Relaxed point defects in TlSbP2S6 (P21)

Each is one defect in a periodic cell, named by the atoms that it adds and removes. Nearby atoms may have rearranged, and its site needn't be the most stable one. Unless it was free, the lattice is the bulk crystal's, which may come from another functional.

S in place of one Sb atom (P12S37Sb5Tl6, charge -3), loosely relaxed in r2SCAN+rVV10:
60
Lattice="6.5916 7.6665 0.0475 6.3327 0 9.6407 6.8505 -7.6665 -9.5458" pbc="T T T"
P 8.888 -3.797 -7.92
S 6.209 -5.987 -7.276
S 10.566 -3.376 -6.852
P 8.014 -5.454 -6.671
S 9.432 -6.929 -6.525
S 12.325 -0.62 -4.921
Sb 10.71 -5.439 -4.82
S 7.803 -2.745 -4.811
S 8.102 -4.651 -4.648
Sb 11.217 1.625 -4.543
P 12.078 -1.603 -3.082
S 3.897 -3.015 -2.978
S 10.668 -2.987 -3.036
P 5.347 -1.577 -2.857
S 9.632 0.606 -2.796
S 16.195 0.813 -2.767
S 13.87 -2.144 -2.33
S 12.768 -6.185 -2.148
S 12.677 1.549 -2.11
S 5.987 1.507 -1.956
S 6.884 -2.252 -1.827
P 11.341 0.067 -1.772
P 17.9 0.154 -1.841
P 4.554 0.105 -1.663
Tl 11.967 -3.891 -0.189
S 15.506 -4.693 -0.041
S 17.575 -0.564 -0.005
Tl 1.067 -0.015 -0.005
S 8.775 -4.327 0.146
S 11.106 -0.595 0.06
Tl 14.558 0.092 0.072
S 8.752 3.292 0.078
Tl 5.293 3.928 0.061
S 4.223 -0.547 0.151
Tl 7.914 0.038 0.17
Tl 11.884 3.763 0.194
S 13.855 -2.355 1.655
P 8.534 3.937 1.923
P 8.54 -3.708 1.988
S 7.103 -2.33 2.332
S 7.121 5.321 2.293
S 6.167 1.562 2.361
S 12.665 1.588 2.591
S 10.229 4.52 2.933
S 10.198 -3.101 3.027
S 9.308 0.806 3.204
P 7.832 2.241 3.182
S 15.804 0.746 3.267
P 14.417 2.235 3.289
S 5.289 -0.733 4.557
Sb 8.473 -2.162 4.816
Sb 8.639 5.472 4.78
S 12.037 -0.683 4.911
S 7.591 3.128 5.037
Sb 10.995 1.62 5.149
S 14.217 3.097 5.167
P 11.735 6.14 6.42
S 10.314 4.654 6.61
S 9.272 0.689 6.83
S 13.452 5.476 7.258

S in place of one Sb atom (P12S37Sb5Tl6, charge -5), loosely relaxed in r2SCAN+rVV10:
60
Lattice="6.5916 7.6665 0.0475 6.3327 0 9.6407 6.8505 -7.6665 -9.5458" pbc="T T T"
P 8.788 -3.83 -7.694
S 6.167 -6.018 -7.313
S 10.67 -3.58 -6.906
S 9.385 -6.941 -6.504
P 7.93 -5.501 -6.451
Sb 10.655 -5.279 -4.932
S 12.449 -0.467 -4.873
S 7.551 -4.813 -4.589
S 9.195 -1.817 -4.495
Sb 11.693 1.969 -4.526
S 10.485 -2.812 -3.364
S 3.916 -3.025 -3.086
P 12.041 -1.395 -3.089
P 5.39 -1.641 -2.987
S 16.106 0.494 -2.805
S 9.497 0.853 -2.468
S 13.653 -2.251 -2.249
S 6.991 -2.334 -2.081
S 12.569 -6.196 -1.974
S 6.059 1.448 -2.044
S 12.655 1.639 -2.042
P 17.788 0.023 -1.806
P 4.624 0.058 -1.773
P 11.209 0.214 -1.725
Tl 12.042 -3.76 0.046
S 17.53 -0.779 0.025
Tl 8.024 -0.017 -0.001
Tl 5.277 3.782 0.029
S 15.259 -4.561 0.078
S 8.779 -4.333 0.073
S 4.282 -0.575 0.053
S 11.205 -0.563 0.098
Tl 1.038 0.034 0.056
S 8.827 3.291 0.115
Tl 11.901 3.907 0.06
Tl 14.527 0.033 0.212
P 8.544 -3.713 1.921
P 8.537 3.936 1.949
S 7.121 -2.288 2.226
S 13.844 -2.323 2.164
S 6.253 1.452 2.278
S 7.068 5.261 2.288
S 12.573 1.69 2.504
S 10.165 -3.072 2.972
S 10.198 4.567 2.986
S 15.746 0.816 3.128
P 7.849 2.19 3.148
S 9.337 0.767 3.153
P 14.394 2.235 3.193
S 5.549 -0.91 4.639
Sb 8.217 -2.128 4.694
S 12.098 -0.723 4.796
Sb 8.561 5.425 4.872
Sb 11.055 1.567 5.002
S 7.594 3.023 5.035
S 14.127 3.126 5.073
P 11.799 6.039 6.509
S 10.332 4.554 6.583
S 9.325 0.668 6.773
S 13.482 5.356 7.381

S in place of one Sb atom (P12S37Sb5Tl6, charge -2, atomic moments summing to 0.7 μB), loosely relaxed in r2SCAN+rVV10:
60
Lattice="6.5916 7.6665 0.0475 6.3327 0 9.6407 6.8505 -7.6665 -9.5458" pbc="T T T"
P 8.942 -3.799 -7.793
S 6.272 -6.02 -7.239
S 10.632 -3.375 -6.81
P 8.063 -5.499 -6.609
S 7.665 -2.78 -4.93
S 12.27 -0.662 -4.901
Sb 10.887 -5.589 -4.693
S 8.17 -4.69 -4.627
Sb 11.182 1.596 -4.517
P 12.039 -1.629 -3.056
S 3.88 -2.994 -3.009
S 10.648 -3.04 -2.987
P 5.335 -1.566 -2.957
S 9.607 0.604 -2.774
S 16.186 0.791 -2.748
S 13.844 -2.145 -2.314
S 12.733 -6.141 -2.146
S 6.953 -2.257 -2.052
S 6.041 1.507 -2.054
S 12.669 1.513 -2.082
P 17.899 0.157 -1.797
P 11.313 0.048 -1.749
P 4.604 0.123 -1.725
Tl 11.993 -3.844 -0.123
S 15.416 -4.547 0.013
S 17.603 -0.542 0.037
Tl 1.142 -0.006 -0.026
Tl 5.299 3.921 0.042
S 8.786 -4.368 0.112
S 11.071 -0.611 0.085
S 4.322 -0.539 0.099
Tl 14.503 0.069 0.14
S 8.769 3.273 0.08
Tl 11.891 3.843 0.101
Tl 7.872 0.032 0.153
P 8.534 -3.729 1.947
P 8.539 3.941 1.915
S 13.848 -2.374 1.997
S 7.102 -2.338 2.287
S 7.137 5.342 2.262
S 6.135 1.58 2.372
S 12.644 1.606 2.53
S 10.188 -3.118 2.995
S 10.223 4.516 2.951
S 2.633 0.713 3.068
S 9.277 0.814 3.193
P 7.813 2.255 3.175
S 15.776 0.742 3.276
P 14.391 2.238 3.26
S 5.308 -0.669 4.583
Sb 8.479 -2.156 4.753
S 11.939 -0.67 4.807
Sb 8.611 5.482 4.768
S 7.58 3.142 5.034
Sb 10.977 1.656 5.094
S 14.189 3.118 5.127
P 11.735 6.158 6.444
S 10.313 4.672 6.597
S 9.294 0.733 6.83
S 13.455 5.49 7.254

S in place of one Sb atom (P12S37Sb5Tl6, charge -4, atomic moments summing to 0.5 μB), relaxed in r2SCAN+rVV10:
60
Lattice="6.5916 7.6665 0.0475 6.3327 0 9.6407 6.8505 -7.6665 -9.5458" pbc="T T T"
P 8.788 -3.845 -7.699
S 6.139 -6.069 -7.35
S 10.636 -3.63 -6.846
S 9.325 -6.936 -6.466
P 7.851 -5.489 -6.49
Sb 10.735 -5.47 -4.865
S 12.417 -0.499 -4.87
S 7.499 -4.751 -4.646
S 9.185 -1.858 -4.474
Sb 11.642 1.903 -4.453
S 10.456 -2.805 -3.294
S 3.91 -3.003 -3.089
P 12.063 -1.432 -3.073
P 5.395 -1.625 -2.982
S 16.103 0.541 -2.827
S 9.626 0.899 -2.576
S 13.678 -2.276 -2.243
S 6.98 -2.341 -2.062
S 6.059 1.471 -2.052
S 12.564 -6.17 -2.041
S 12.744 1.608 -2.038
P 17.794 0.042 -1.828
P 4.627 0.073 -1.768
P 11.285 0.198 -1.722
Tl 12.045 -3.76 0.049
S 17.529 -0.73 0.006
Tl 1.059 0.031 0.006
Tl 8.009 -0.009 -0.022
Tl 5.239 3.803 0.033
S 15.266 -4.56 0.072
S 8.8 -4.345 0.087
S 4.293 -0.565 0.058
S 11.184 -0.543 0.102
S 8.795 3.293 0.087
Tl 11.896 3.889 0.068
Tl 14.54 0.031 0.271
P 8.547 -3.702 1.923
P 8.519 3.924 1.926
S 7.127 -2.276 2.215
S 13.859 -2.323 2.169
S 6.235 1.44 2.281
S 7.072 5.271 2.282
S 12.616 1.675 2.511
S 10.164 -3.044 2.984
S 10.188 4.54 2.967
P 7.839 2.184 3.142
S 9.337 0.773 3.151
S 15.789 0.848 3.21
P 14.411 2.26 3.224
S 5.487 -0.905 4.613
Sb 8.273 -2.111 4.688
S 12.109 -0.705 4.808
Sb 8.569 5.401 4.828
Sb 11.064 1.585 5.016
S 7.555 3.029 5.018
S 14.123 3.162 5.088
P 11.778 6.042 6.489
S 10.313 4.563 6.593
S 9.331 0.684 6.773
S 13.463 5.383 7.37

S in place of one P atom (P11S37Sb6Tl6, charge +3), loosely relaxed in r2SCAN+rVV10:
60
Lattice="6.5916 7.6665 0.0475 6.3327 0 9.6407 6.8505 -7.6665 -9.5458" pbc="T T T"
P 8.911 -3.359 -7.901
S 6.314 -6.216 -7.361
S 10.439 -3.312 -6.595
S 9.347 -7.079 -6.457
S 7.899 -5.759 -6.34
S 12.018 -0.693 -4.913
Sb 9.053 -1.965 -4.847
Sb 11.408 -6.031 -4.385
Sb 11.029 1.715 -4.414
S 7.437 -3.739 -3.971
P 5.239 -1.644 -3.133
S 3.832 -3.073 -3.032
S 10.564 -3.025 -3.021
P 12.005 -1.559 -3.043
S 16.178 0.688 -2.769
S 9.532 0.678 -2.677
S 7.044 -2.456 -2.397
S 13.753 -2.179 -2.307
S 6.154 1.373 -2.166
S 12.637 1.51 -2.154
S 12.664 -6.224 -2.118
P 4.687 0.045 -1.76
P 17.808 0.032 -1.694
P 11.274 0.074 -1.713
Tl 5.478 3.732 -0.064
S 8.803 -4.323 0.013
Tl 11.932 -3.75 0.008
S 15.385 -4.362 0.115
S 4.438 -0.646 0.059
S 11.083 -0.6 0.115
S 17.586 -0.6 0.14
Tl 1.256 -0.229 0.114
Tl 14.454 0.228 0.117
S 8.733 3.237 0.101
Tl 11.832 3.741 0.126
Tl 7.91 0.047 0.266
P 8.523 -3.737 1.867
P 8.496 3.891 1.941
S 7.081 -2.365 2.271
S 13.737 -2.246 2.273
S 7.073 5.294 2.285
S 6.057 1.536 2.437
S 12.65 1.556 2.476
S 10.182 -3.127 2.926
S 10.177 4.472 2.975
S 15.892 0.83 3.117
S 9.246 0.776 3.174
P 7.775 2.193 3.209
P 14.39 2.225 3.171
Sb 8.477 -2.19 4.605
S 11.901 -0.782 4.679
S 5.313 -0.748 4.656
Sb 8.551 5.424 4.747
Sb 11.011 1.608 5.084
S 7.57 3.07 5.076
S 14.252 3.059 5.062
S 10.261 4.576 6.596
P 11.705 6.028 6.573
S 9.359 0.677 6.847
S 13.424 5.385 7.34

S in place of one P atom (P11S37Sb6Tl6, charge -1), loosely relaxed in r2SCAN+rVV10:
60
Lattice="6.5916 7.6665 0.0475 6.3327 0 9.6407 6.8505 -7.6665 -9.5458" pbc="T T T"
P 8.64 -3.557 -7.694
S 6.109 -5.823 -7.182
S 10.316 -3.187 -6.589
S 7.831 -5.22 -6.339
S 12.191 -0.637 -4.96
Sb 8.772 -1.997 -4.839
S 7.436 -4.13 -4.585
Sb 11.17 1.696 -4.639
S 4.019 -3.062 -3.068
S 10.492 -2.969 -3.097
P 5.407 -1.575 -3.102
P 11.951 -1.527 -3.083
S 16.243 0.457 -2.812
S 9.537 0.748 -2.829
S 7.166 -2.179 -2.342
S 13.614 -2.224 -2.286
S 12.644 1.56 -2.183
S 5.993 1.513 -2.139
S 12.627 -6.106 -1.903
P 4.645 0.052 -1.791
P 11.229 0.16 -1.818
P 17.912 0.072 -1.645
S 8.739 -4.318 0.042
Tl 11.878 -3.678 -0.044
S 4.382 -0.604 0.036
S 10.993 -0.468 0.026
Tl 14.437 0.11 0.022
Tl 5.283 3.833 -0.009
Tl 11.917 3.884 0.021
Tl 7.817 0.045 0.072
S 8.816 3.134 0.083
S 15.223 -4.382 0.196
S 17.561 -0.643 0.171
Tl 1.15 0.061 0.236
P 8.507 -3.699 1.885
P 8.576 3.745 1.934
S 13.658 -2.09 2.198
S 7.126 -2.279 2.28
S 7.192 5.201 2.287
S 6.091 1.487 2.425
S 12.644 1.622 2.436
S 10.212 -3.134 2.917
S 10.288 4.303 2.938
S 9.28 0.652 3.101
S 15.819 0.857 3.122
S 3.029 0.031 3.168
P 7.818 2.104 3.238
P 14.353 2.285 3.193
Sb 8.761 5.724 4.459
Sb 8.611 -2.192 4.662
S 11.931 -0.669 4.703
Sb 4.36 1.342 4.755
S 5.89 -0.682 4.901
Sb 10.737 1.657 5.057
S 7.765 2.902 5.066
S 14.167 3.139 5.071
S 10.479 4.683 6.505
P 11.946 6.06 6.719
S 9.261 0.575 6.831
S 13.565 5.343 7.627

S in place of one P atom (P11S37Sb6Tl6, charge -3), relaxed in r2SCAN+rVV10:
60
Lattice="6.5916 7.6665 0.0475 6.3327 0 9.6407 6.8505 -7.6665 -9.5458" pbc="T T T"
P 8.496 -4.082 -7.762
S 5.593 -5.825 -7.356
S 7.593 -6.002 -7.146
S 10.247 -3.736 -6.672
S 12.155 -0.577 -4.969
Sb 11.229 1.81 -4.855
Sb 8.789 -2.486 -4.779
Sb 10.484 -5.839 -4.522
S 8.246 -4.76 -4.088
S 4.047 -2.952 -3.062
P 5.433 -1.51 -3.15
S 10.632 -2.876 -2.963
P 12.024 -1.377 -3.033
S 9.561 0.836 -2.732
S 16.188 0.359 -2.564
S 7.206 -2.089 -2.404
S 13.708 -2.083 -2.275
S 6.064 1.615 -2.195
S 12.727 1.613 -2.017
S 12.629 -6.149 -1.752
P 4.74 0.147 -1.842
P 11.245 0.284 -1.768
P 17.979 -0.03 -1.584
Tl 11.846 -3.627 -0.083
Tl 11.968 3.978 -0.12
S 15.256 -4.267 -0.036
S 4.536 -0.493 0.007
Tl 1.384 -0.069 -0.033
Tl 7.894 0.169 0
Tl 5.264 3.806 0.042
S 8.72 -4.336 0.075
S 11.021 -0.466 0.057
S 8.906 3.218 0.094
S 17.595 -0.846 0.178
Tl 14.347 -0.051 0.179
P 8.519 -3.656 1.906
P 8.598 3.856 1.93
S 7.136 -2.189 2.236
S 7.2 5.298 2.239
S 13.543 -2.635 2.446
S 6.143 1.567 2.402
S 12.574 1.728 2.392
S 10.294 4.492 2.919
S 10.151 -3.083 2.964
S 9.28 0.729 3.096
P 7.819 2.203 3.215
P 14.24 2.399 3.234
S 3.167 0.143 3.302
S 15.625 0.884 3.32
Sb 8.787 5.808 4.537
Sb 8.303 -1.972 4.637
S 11.986 -0.578 4.665
S 5.939 -0.659 4.912
Sb 10.767 1.728 4.995
S 7.802 2.987 5.062
S 14.01 3.296 5.073
S 10.49 4.715 6.44
P 12.019 6.054 6.657
S 9.321 0.674 6.829
S 13.592 5.242 7.584

S in place of one P atom (P11S37Sb6Tl6, charge +2, atomic moments summing to 0.7 μB), loosely relaxed in r2SCAN+rVV10:
60
Lattice="6.5916 7.6665 0.0475 6.3327 0 9.6407 6.8505 -7.6665 -9.5458" pbc="T T T"
P 8.799 -3.767 -7.693
S 6.307 -6.101 -7.222
S 9.444 -6.961 -6.497
S 10.455 -3.381 -6.55
S 8.006 -5.553 -6.365
Sb 9.023 -2.009 -4.927
S 12.136 -0.716 -4.925
Sb 11.334 -6.064 -4.476
Sb 11.19 1.661 -4.527
S 7.457 -3.737 -3.887
S 3.85 -3.083 -3.076
P 5.233 -1.63 -3.145
S 10.568 -3.002 -3.009
P 12.023 -1.572 -3.041
S 9.599 0.724 -2.761
S 16.173 0.659 -2.77
S 7.032 -2.402 -2.361
S 13.761 -2.201 -2.287
S 6.115 1.39 -2.155
S 12.707 1.498 -2.166
S 12.662 -6.211 -2.13
P 4.651 0.049 -1.778
P 11.297 0.1 -1.757
P 17.825 0.055 -1.697
S 8.771 -4.362 0.018
Tl 11.929 -3.743 -0.009
S 4.377 -0.655 0.032
Tl 5.401 3.809 -0.034
S 11.07 -0.554 0.079
S 17.605 -0.576 0.145
S 8.715 3.234 0.088
Tl 11.825 3.711 0.095
S 15.366 -4.506 0.168
Tl 1.216 -0.032 0.193
Tl 7.917 0.069 0.235
Tl 14.453 0.104 0.156
P 8.496 -3.742 1.859
P 8.493 3.895 1.927
S 7.063 -2.355 2.241
S 13.756 -2.386 2.344
S 7.092 5.315 2.274
S 6.048 1.548 2.439
S 12.649 1.538 2.474
S 10.153 -3.128 2.921
S 10.179 4.472 2.959
S 15.884 0.85 3.129
S 9.232 0.782 3.171
P 7.77 2.21 3.204
P 14.375 2.234 3.187
Sb 8.453 -2.19 4.605
S 5.312 -0.771 4.654
S 11.916 -0.764 4.671
Sb 8.559 5.434 4.743
Sb 11.005 1.619 5.071
S 7.562 3.091 5.065
S 14.171 3.093 5.058
S 10.277 4.574 6.607
P 11.714 6.031 6.585
S 9.335 0.679 6.814
S 13.436 5.407 7.36

S in place of one P atom (P11S37Sb6Tl6, charge -2, atomic moments summing to 0.7 μB), loosely relaxed in r2SCAN+rVV10:
60
Lattice="6.5916 7.6665 0.0475 6.3327 0 9.6407 6.8505 -7.6665 -9.5458" pbc="T T T"
P 8.574 -3.997 -7.776
S 5.657 -5.699 -7.352
S 7.57 -5.907 -6.976
S 10.304 -3.651 -6.696
S 12.11 -0.603 -4.972
Sb 8.791 -2.461 -4.795
Sb 10.543 -5.885 -4.569
Sb 11.123 1.739 -4.63
S 8.239 -4.78 -4.235
P 5.435 -1.544 -3.168
S 4.035 -2.983 -3.088
P 12.016 -1.437 -3.053
S 10.612 -2.925 -2.965
S 9.558 0.795 -2.789
S 16.197 0.415 -2.567
S 7.206 -2.132 -2.42
S 13.712 -2.089 -2.292
S 6.052 1.572 -2.186
S 12.685 1.603 -2.116
P 4.717 0.104 -1.855
S 12.654 -6.115 -1.774
P 11.257 0.228 -1.779
P 17.985 0.022 -1.586
Tl 11.849 -3.6 -0.104
Tl 11.952 3.985 -0.105
S 15.262 -4.356 -0.029
S 4.482 -0.542 -0.01
S 10.995 -0.446 0.048
Tl 1.318 -0.037 0.029
Tl 5.297 3.832 0.009
S 8.723 -4.366 0.08
Tl 7.801 0.161 0.085
S 8.893 3.207 0.092
S 17.608 -0.756 0.205
Tl 14.398 0.002 0.216
P 8.515 -3.675 1.908
P 8.606 3.844 1.931
S 7.115 -2.221 2.242
S 7.209 5.288 2.256
S 13.602 -2.558 2.38
S 6.141 1.571 2.409
S 12.566 1.737 2.407
S 10.151 -3.061 2.938
S 10.306 4.477 2.916
S 9.28 0.719 3.102
P 7.826 2.199 3.22
P 14.248 2.379 3.245
S 3.15 0.136 3.27
S 15.616 0.857 3.333
Sb 8.793 5.772 4.53
Sb 8.327 -1.98 4.616
S 11.989 -0.599 4.654
S 5.931 -0.642 4.917
Sb 10.783 1.706 4.999
S 7.811 2.998 5.062
S 14.044 3.284 5.086
S 10.504 4.73 6.473
P 12.019 6.087 6.671
S 9.312 0.634 6.804
S 13.604 5.305 7.619
